Relaxed structures: C2/c Bi2Se3O10(110) on Fd-3m Si(100)

2 cells of Bi2Se3O10(110) on 9 of Si(100), with [1-10] along [01-3]; the film is strained by +3.1% and −1.7% in the plane and +0.3% along its normal. The learned potential PET-MAD placed the film on the substrate, for up to three pairs of terminations. DFT then relaxed up to 6 Å on each side of the interface, with the rest of the substrate held and the rest of the film rigid, and the same atoms of each slab alone.

The interface (24 Bi, 18 H, 120 O, 36 Se and 153 Si atoms), relaxed in r2SCAN+rVV10:
351
Lattice="3.8403 7.6806 0 -15.3612 3.8403 0 0 0 57.6" pbc="T T F"
H -5.758 1.659 6.81
H -1.917 1.659 6.81
H -13.438 5.5 6.81
H -9.598 5.5 6.81
H -5.758 5.5 6.81
H -1.917 5.5 6.81
H 1.923 5.5 6.81
H -9.598 9.34 6.81
H -5.758 9.34 6.81
H -13.447 3.691 7.96
H -9.606 3.691 7.96
H -5.766 3.69 7.96
H -1.926 3.691 7.96
H -13.447 7.531 7.96
H -9.606 7.531 7.96
H -5.766 7.531 7.96
H -1.926 7.531 7.96
H 1.915 7.531 7.96
Si -5.761 2.223 8.183
Si -1.92 2.223 8.183
Si -13.441 6.063 8.183
Si -9.601 6.063 8.183
Si -5.761 6.063 8.183
Si -1.92 6.063 8.183
Si 1.92 6.063 8.183
Si -9.601 9.904 8.183
Si -5.761 9.904 8.183
Si -3.842 1.895 9.475
Si -0.001 1.895 9.475
Si -11.522 5.736 9.475
Si -7.682 5.736 9.475
Si -3.842 5.736 9.475
Si -0.001 5.736 9.475
Si -11.522 9.576 9.475
Si -7.682 9.576 9.475
Si -3.842 9.576 9.475
Si -11.521 3.818 10.831
Si -7.68 3.818 10.831
Si -3.84 3.818 10.831
Si 0 3.818 10.831
Si -11.521 7.658 10.831
Si -7.68 7.658 10.831
Si -3.84 7.658 10.831
Si 0 7.658 10.831
Si -11.521 11.498 10.831
Si -13.441 3.842 12.187
Si -9.601 3.842 12.187
Si -5.761 3.842 12.187
Si -1.921 3.842 12.187
Si 1.92 3.842 12.187
Si -9.601 7.683 12.187
Si -5.761 7.683 12.187
Si -1.921 7.683 12.187
Si 1.92 7.683 12.187
Si -5.76 1.92 13.542
Si -1.92 1.92 13.542
Si -13.441 5.76 13.542
Si -9.601 5.76 13.542
Si -5.76 5.76 13.542
Si -1.92 5.76 13.542
Si 1.92 5.76 13.542
Si -9.601 9.601 13.542
Si -5.76 9.601 13.542
Si -7.681 1.92 14.899
Si -3.84 1.92 14.899
Si 0 1.92 14.899
Si -11.521 5.76 14.899
Si -7.681 5.76 14.899
Si -3.84 5.76 14.899
Si 0 5.76 14.899
Si -11.521 9.601 14.899
Si -7.681 9.601 14.899
Si 0 0 16.257
Si -11.521 3.84 16.257
Si -7.681 3.84 16.257
Si -3.84 3.84 16.257
Si 0 3.84 16.257
Si -11.521 7.681 16.257
Si -7.681 7.681 16.257
Si -3.84 7.681 16.257
Si 0 7.681 16.257
Si -13.441 3.84 17.615
Si -9.601 3.84 17.615
Si -5.76 3.84 17.615
Si -1.92 3.84 17.615
Si 1.92 3.84 17.615
Si -9.601 7.681 17.615
Si -5.76 7.681 17.615
Si -1.92 7.681 17.615
Si 1.92 7.681 17.615
Si -5.76 1.92 18.973
Si -1.92 1.92 18.973
Si -13.441 5.76 18.973
Si -9.601 5.76 18.973
Si -5.76 5.76 18.973
Si -1.92 5.76 18.973
Si 1.92 5.76 18.973
Si -9.601 9.601 18.973
Si -5.76 9.601 18.973
Si -7.681 1.92 20.33
Si -3.84 1.92 20.33
Si 0 1.92 20.33
Si -11.521 5.76 20.33
Si -7.681 5.76 20.33
Si -3.84 5.76 20.33
Si 0 5.76 20.33
Si -11.521 9.601 20.33
Si -7.681 9.601 20.33
Si 0 0 21.688
Si -11.521 3.84 21.688
Si -7.681 3.84 21.688
Si -3.84 3.84 21.688
Si 0 3.84 21.688
Si -11.521 7.681 21.688
Si -7.681 7.681 21.688
Si -3.84 7.681 21.688
Si 0 7.681 21.688
Si -13.441 3.84 23.046
Si -9.601 3.84 23.046
Si -5.76 3.84 23.046
Si -1.92 3.84 23.046
Si 1.92 3.84 23.046
Si -9.601 7.681 23.046
Si -5.76 7.681 23.046
Si -1.92 7.681 23.046
Si 1.92 7.681 23.046
Si -5.76 1.92 24.404
Si -1.92 1.92 24.404
Si -13.441 5.76 24.404
Si -9.601 5.76 24.404
Si -5.76 5.76 24.404
Si -1.92 5.76 24.404
Si 1.92 5.76 24.404
Si -9.601 9.601 24.404
Si -5.76 9.601 24.404
Si -3.844 1.97 25.729
Si -7.679 9.562 25.748
Si 0.007 1.838 25.79
Si -7.672 1.96 25.77
Si -7.689 5.698 25.765
Si 0.001 5.661 25.751
Si -11.527 5.813 25.77
Si -3.838 5.84 25.752
Si -11.526 9.651 25.788
Si -0.053 7.657 26.946
Si -11.504 3.839 27.028
Si -3.848 3.921 27.07
Si -7.665 7.607 27.087
Si -3.848 7.755 27.139
Si 0.01 3.722 27.18
Si -7.722 3.821 27.215
Si -11.542 7.769 27.163
Si -11.501 11.498 27.28
Si 1.751 7.625 28.432
Si -1.869 7.725 28.406
Si -9.708 3.703 28.532
Si -13.289 3.811 28.542
Si -5.723 3.848 28.475
Si -1.965 3.761 28.473
Si -9.575 7.691 28.465
Si -5.776 7.817 28.466
Si -13.42 7.586 28.63
Si 0.923 5.682 29.488
Si -2.837 1.873 29.627
Si -10.153 5.738 29.638
Si -5.215 1.927 29.711
Si -1.501 5.734 29.657
Si -5.506 5.859 29.719
Si -8.762 9.542 29.721
Si -12.597 5.69 29.857
Si -6.35 9.556 30.003
O -6.877 6.195 30.696
O 0.11 0.751 31.07
O -2.285 1.673 31.236
O -9.382 5.903 31.163
O -9.41 9.642 31.334
Se -7.879 5.124 31.632
Bi -3.435 6.039 31.6
Se 2.46 7.898 31.646
O -3.43 3.869 32.158
Se -10.561 8.561 32.242
Bi -13.348 4.586 32.274
O -0.779 7.593 32.527
Se -4.713 2.808 32.651
O -11.628 9.767 32.746
O -5.929 3.99 32.902
O -9.22 3.566 33.061
O -11.248 5.5 33.14
O -7.688 5.928 33.114
O 1.04 5.687 33.201
O -1.292 0.602 33.313
O -14.083 6.353 33.472
Se -0.39 6.441 33.595
O -4.635 7.95 33.631
O -9.63 8.255 33.587
O -1.615 5.347 33.704
Se -10.379 4.337 33.915
O -4.024 2.48 34.231
Bi -7.416 8.577 34.228
Bi -1.867 3.008 34.279
O -11.514 3.211 34.356
O -6.913 2.2 34.809
Bi -6.904 4.573 34.837
Bi 2.657 6.533 34.771
O -12.476 8.012 34.917
O -4.74 5.222 35.042
Se -13.628 6.825 35.013
Se -4.144 8.628 35.026
O -10.46 10.89 34.992
O -0.03 7.029 35.112
O -9.631 4.991 35.231
O 0.334 3.491 35.697
O -7.471 6.876 35.742
O -5.553 9.167 35.748
O -1.793 1.247 35.768
O -12.844 5.68 35.898
O -3.268 7.647 36.037
O -8.618 9.122 35.995
O -2.593 3.966 36.124
Se -9.652 10.454 36.396
Se -3.978 4.891 36.515
Bi -10.562 6.765 36.638
Bi -0.991 8.664 36.595
O -5.085 3.587 37.035
O -10.846 9.348 37.035
Se -1.508 1.569 37.444
O -8.14 4.036 37.43
O 1.461 5.956 37.43
Se -7.268 7.329 37.444
O -10.748 4.826 37.737
O -1.147 6.746 37.737
O -0.414 0.291 37.763
O -6.174 6.052 37.763
O -3.026 1.077 38.063
Se -9.658 3.545 38.052
Se -0.057 5.465 38.052
O -8.786 6.837 38.063
O -6.081 1.528 38.459
O -11.841 7.288 38.459
Bi -6.348 4.117 38.864
Bi -12.108 9.877 38.864
Se -12.971 6.082 39.068
Se -3.37 8.002 39.068
O 1.101 3.293 39.446
O -4.097 5.177 39.412
O -4.659 9.053 39.446
O -9.857 10.938 39.412
O -1.752 3.686 39.576
O -7.512 9.446 39.576
O -9.379 3.972 39.744
O 0.222 5.892 39.744
Se -3.178 4.114 40.289
Se -8.938 9.874 40.289
O -7.119 5.819 40.365
O 2.481 7.739 40.365
O -4.231 2.849 40.465
O -9.991 8.61 40.465
O -12.198 5.769 40.572
O -2.597 7.689 40.572
Bi -9.994 6.275 40.834
Bi -0.393 8.195 40.834
Bi 0.181 4.246 41.286
Bi -5.579 10.007 41.286
O -7.217 2.83 41.551
O -12.978 8.591 41.551
O 0.184 1.91 41.662
O -5.576 7.67 41.662
Se -0.872 0.648 41.831
O -2.692 4.704 41.756
Se -6.633 6.408 41.831
O -8.452 10.464 41.756
O -10.026 4.628 42.376
O -0.425 6.548 42.376
O -2.297 1.076 42.546
O -8.058 6.837 42.546
O -5.152 1.468 42.677
O -5.715 5.341 42.708
O -10.913 7.228 42.677
O -11.476 11.102 42.708
Se -6.443 2.519 43.054
Se -12.203 8.279 43.054
Bi -13.07 4.484 43.254
Bi -3.469 6.404 43.254
O -13.333 7.075 43.661
O -3.733 8.995 43.661
O -1.027 3.683 44.056
Se -9.756 5.056 44.069
Se -0.155 6.976 44.069
O -6.787 9.444 44.056
O -8.662 3.779 44.389
O -3.635 4.473 44.362
O 0.939 5.699 44.389
O -9.395 10.234 44.362
Se -2.545 3.192 44.678
O -11.274 4.564 44.688
O -1.673 6.485 44.688
Se -8.306 8.953 44.678
O -14.329 5.015 45.085
O -4.728 6.935 45.085
Bi 0.706 3.776 45.507
Bi -5.054 9.537 45.507
Se -5.898 5.742 45.623
Se 3.703 7.662 45.623
O -4.433 1.605 45.919
O -10.193 7.365 45.919
O -1.377 0.997 46.061
O -7.138 6.757 46.061
O -2.23 3.614 46.337
O -7.99 9.375 46.337
O -6.718 3.128 46.403
O -12.479 8.889 46.403
O -12.557 6.378 46.828
O -2.956 8.298 46.828
Se -5.73 1.876 46.862
Se -11.491 7.636 46.862
O -9.779 3.52 47.004
O -0.179 5.44 47.004
O -5.103 5.398 47.162
O -10.863 11.158 47.162
Bi -12.408 4.083 47.364
Bi -2.808 6.003 47.364
Bi -2.322 2.054 48.027
Bi -8.082 7.815 48.027
O -0.166 2.671 48.167
O -5.926 8.431 48.167
O -8.299 5.35 48.279
O 1.302 7.27 48.279
O -5.154 2.183 48.39
O -10.915 7.943 48.39
Se -9.314 4.061 48.504
Se 0.286 5.981 48.504
O -3.1 4.281 48.748
O -8.86 10.042 48.748
Bi -6.051 4.388 49.043
Bi -11.811 10.149 49.043
O -10.759 4.519 49.148
O -13.408 5.058 49.148
O -1.158 6.439 49.148
O -3.807 6.978 49.148
O -8.415 3.02 49.394
O 1.185 4.94 49.394
Se 0.545 2.02 49.606
Se -5.215 7.78 49.606
O -0.569 0.708 49.742
O -6.33 6.469 49.742
O -2.422 2.613 50.48
Se -2.998 4.171 50.516
O -8.182 8.373 50.48
Se -8.758 9.932 50.516
O -4.681 4.1 50.788
O -10.442 9.86 50.788

The strained slab of C2/c Bi2Se3O10(110) alone (24 Bi, 120 O and 36 Se atoms), relaxed in r2SCAN+rVV10:
180
Lattice="3.8403 7.6806 0 -15.3612 3.8403 0 0 0 33.6" pbc="T T F"
O -14.723 5.022 6.979
O -5.122 6.942 6.979
Se -0.981 0.794 7.328
Se -6.741 6.555 7.328
O -1.769 2.211 7.686
O -7.53 7.971 7.685
O -3.947 4.223 7.904
O -9.708 9.983 7.903
Se -4.661 2.728 8.296
Se -10.422 8.489 8.296
O -8.708 4.445 8.691
O 0.893 6.366 8.691
O -6.195 3.201 8.83
Bi -13.56 4.317 8.789
O -11.145 5.764 8.76
Bi -3.959 6.238 8.789
O -1.545 7.684 8.759
O -11.957 8.962 8.829
O -0.553 0.361 9.019
O -6.314 6.121 9.019
O -11.097 3.221 9.287
O -1.496 5.141 9.286
Se -10.192 4.609 9.406
Se -0.592 6.53 9.406
O 1.125 2.687 9.595
O -4.635 8.449 9.594
O -3.839 2.349 9.784
O -9.601 8.111 9.784
Bi -1.709 2.845 10.074
Bi -7.47 8.606 10.074
Bi -7 4.466 10.437
Bi 2.6 6.386 10.436
O -4.755 5.082 10.783
O -10.516 10.843 10.783
O -9.791 4.856 10.995
O -0.191 6.777 10.994
Se -13.702 6.749 11.149
Se -4.102 8.67 11.148
O -6.909 2.262 11.294
O -12.669 8.022 11.294
O -1.87 1.137 11.602
O -12.744 5.486 11.616
O -7.631 6.898 11.602
O -3.144 7.407 11.615
O -2.634 3.897 11.917
O -8.395 9.657 11.917
O 0.31 3.131 12.04
O -5.451 8.893 12.038
Se -3.988 4.801 12.331
Se -9.75 10.561 12.331
Bi -10.534 6.677 12.456
Bi -0.934 8.597 12.456
O -5.094 3.546 12.868
O -10.854 9.307 12.868
Se -1.516 1.528 13.276
O -8.149 3.995 13.263
O 1.452 5.915 13.263
Se -7.277 7.288 13.276
O -0.422 0.251 13.595
O -10.756 4.785 13.569
O -6.182 6.011 13.595
O -1.156 6.705 13.569
O -3.034 1.036 13.895
Se -9.667 3.504 13.884
Se -0.066 5.424 13.884
O -8.794 6.796 13.895
O -11.85 7.247 14.292
O -2.249 9.167 14.292
Bi -6.356 4.076 14.697
Bi -12.117 9.836 14.697
Se -12.98 6.041 14.901
Se -3.379 7.961 14.901
O -4.105 5.136 15.244
O -9.866 10.896 15.244
O 1.092 3.252 15.278
O -4.668 9.012 15.278
O -1.76 3.645 15.408
O -7.521 9.405 15.408
O -9.387 3.931 15.577
O 0.213 5.851 15.577
Se -3.186 4.073 16.122
Se -8.947 9.833 16.122
O -7.128 5.778 16.197
O 2.473 7.698 16.197
O -4.239 2.808 16.297
O -10 8.569 16.297
O -12.207 5.728 16.404
O -2.606 7.648 16.404
Bi -10.002 6.234 16.666
Bi -0.401 8.154 16.666
Bi 0.173 4.205 17.119
Bi -5.588 9.966 17.119
O -7.226 2.789 17.384
O -12.986 8.55 17.384
O 0.176 1.869 17.494
O -5.585 7.63 17.494
O -2.7 4.663 17.588
O -8.461 10.424 17.588
Se -0.881 0.607 17.664
Se -6.641 6.367 17.664
O -10.034 4.587 18.208
O -0.434 6.507 18.208
O -2.306 1.035 18.378
O -8.066 6.796 18.378
O -5.161 1.426 18.51
O -5.724 5.301 18.541
O -10.921 7.187 18.51
O -11.485 11.061 18.541
Se -6.452 2.478 18.887
Se -12.212 8.238 18.887
Bi -13.079 4.443 19.087
Bi -3.478 6.363 19.087
O -13.342 7.034 19.493
O -3.741 8.954 19.493
O -1.036 3.642 19.888
Se -9.765 5.015 19.902
Se -0.164 6.936 19.902
O -6.796 9.403 19.888
O -8.67 3.738 20.221
O -3.643 4.432 20.195
O 0.93 5.658 20.221
O -9.404 10.193 20.195
Se -2.554 3.151 20.51
O -11.282 4.524 20.52
O -1.682 6.444 20.52
Se -8.314 8.912 20.51
O -14.338 4.974 20.917
O -4.737 6.894 20.917
Bi 0.698 3.735 21.34
Bi -5.063 9.495 21.34
Se -5.907 5.701 21.455
Se 3.694 7.621 21.455
O -4.441 1.564 21.752
O -10.202 7.324 21.752
O -1.386 0.956 21.893
O -7.147 6.716 21.893
O -6.727 3.087 22.235
O -2.239 3.573 22.17
O -12.487 8.848 22.235
O -7.999 9.334 22.17
Se -5.739 1.835 22.695
O -12.566 6.337 22.66
Se -11.499 7.595 22.695
O -2.965 8.257 22.66
O -9.788 3.479 22.837
O -0.187 5.399 22.837
O -5.112 5.357 22.995
O -10.872 11.117 22.995
Bi -12.417 4.042 23.197
Bi -2.816 5.962 23.197
Bi -2.33 2.013 23.86
Bi -8.091 7.774 23.86
O -0.175 2.63 24
O -5.935 8.39 24
O -8.307 5.309 24.112
O 1.294 7.229 24.112
O -5.163 2.142 24.222
O -10.923 7.902 24.222
Se -9.323 4.02 24.337
Se 0.278 5.94 24.337
O -3.108 4.24 24.581
O -8.869 10.001 24.581
Bi -6.06 4.347 24.875
Bi -11.82 10.107 24.875
O -10.767 4.478 24.98
O -13.417 5.017 24.981
O -1.167 6.398 24.98
O -3.816 6.937 24.981
O -8.424 2.979 25.227
O 1.177 4.899 25.227
Se 0.537 1.979 25.439
Se -5.224 7.739 25.439
O -0.578 0.667 25.575
O -6.338 6.428 25.575
O -2.43 2.572 26.312
Se -3.007 4.13 26.348
O -8.191 8.332 26.312
Se -8.767 9.891 26.348
O -4.69 4.059 26.62
O -10.45 9.819 26.62
